Relaxed structures: In0.8125Ga0.1875As/In0.8125Ga0.1875As0.6875P0.3125 on InP(001)

Each layer is strained to the substrate's lattice, and an alloy is one quasirandom cell.

A superlattice of the two layers (As42Ga10In38P6), relaxed in r2SCAN:
96
Lattice="8.3226 0 0 0 8.3226 0 0 0 36.3975" pbc="T T T"
In 8.285 8.28 0.75
Ga 4.207 4.208 0.773
In 8.287 4.191 0.771
In 4.19 8.287 0.751
As 2.183 4.195 2.164
As 6.149 4.252 2.298
As 2.085 8.307 2.273
As 6.224 8.218 2.391
In 2.126 2.125 3.765
In 6.207 2.104 3.811
In 2.111 6.211 3.814
Ga 6.197 6.203 3.815
As 8.221 6.225 5.225
As 0.018 2.084 5.298
As 4.25 6.148 5.345
As 4.153 2.175 5.419
Ga 4.178 4.176 6.841
In 8.311 4.174 6.839
In 8.306 8.299 6.84
In 4.173 8.306 6.85
As 2.18 4.176 8.292
As 6.145 4.161 8.313
As 6.232 0.001 8.432
As 2.086 8.316 8.409
In 2.12 2.121 9.943
In 6.206 2.12 9.945
In 2.118 6.208 9.94
In 6.203 6.204 9.943
As 8.313 2.084 11.476
As -0.001 6.236 11.457
As 4.175 2.178 11.591
As 4.159 6.149 11.571
Ga 4.171 4.177 13.034
In 8.304 4.172 13.033
In 4.176 8.312 13.049
In 8.291 8.308 13.055
As 2.177 4.15 14.456
As 6.138 4.249 14.527
As 2.085 0.02 14.589
As 6.218 8.227 14.68
In 2.131 2.131 16.119
In 6.197 2.132 16.082
In 2.112 6.201 16.062
Ga 6.189 6.182 16.067
As 8.218 6.193 17.462
As 8.308 2.115 17.599
As 4.244 6.13 17.601
As 4.184 2.201 17.743
In 8.273 8.274 19.049
In 4.197 8.286 19.102
In 0.003 4.2 19.153
Ga 4.16 4.209 19.17
P 2.181 4.183 20.517
As 2.06 8.32 20.576
As 6.151 4.259 20.657
As 6.25 8.226 20.703
In 2.102 2.143 22.077
In 6.232 2.086 22.147
In 2.102 6.196 22.076
Ga 6.226 6.239 22.133
As 8.244 6.237 23.541
As 4.244 6.253 23.583
As 0.016 2.079 23.676
As 4.153 2.07 23.703
In 4.2 4.201 25.194
In 8.285 4.207 25.173
In 0.009 8.269 25.216
In 4.147 8.281 25.239
As 2.072 4.177 26.688
P 2.079 8.298 26.716
As 6.253 4.27 26.805
As 6.237 8.208 26.829
In 2.061 2.049 28.207
In 2.092 6.263 28.24
In 6.27 2.095 28.251
Ga 6.233 6.218 28.301
P 8.237 6.25 29.607
P 0.009 2.068 29.716
P 4.244 6.151 29.67
As 4.161 2.18 29.784
In 0.022 4.195 31.119
Ga 4.151 4.249 31.141
In 4.198 8.249 31.138
In 8.279 8.286 31.146
P 2.185 4.198 32.503
As 6.156 4.262 32.602
As 2.09 8.318 32.649
As 6.224 8.221 32.766
In 6.207 2.13 34.14
In 2.14 2.181 34.092
In 2.113 6.169 34.112
Ga 6.21 6.189 34.139
As 8.229 6.212 35.531
As 0.013 2.096 35.631
As 4.254 6.136 35.639
As 4.172 2.197 35.763
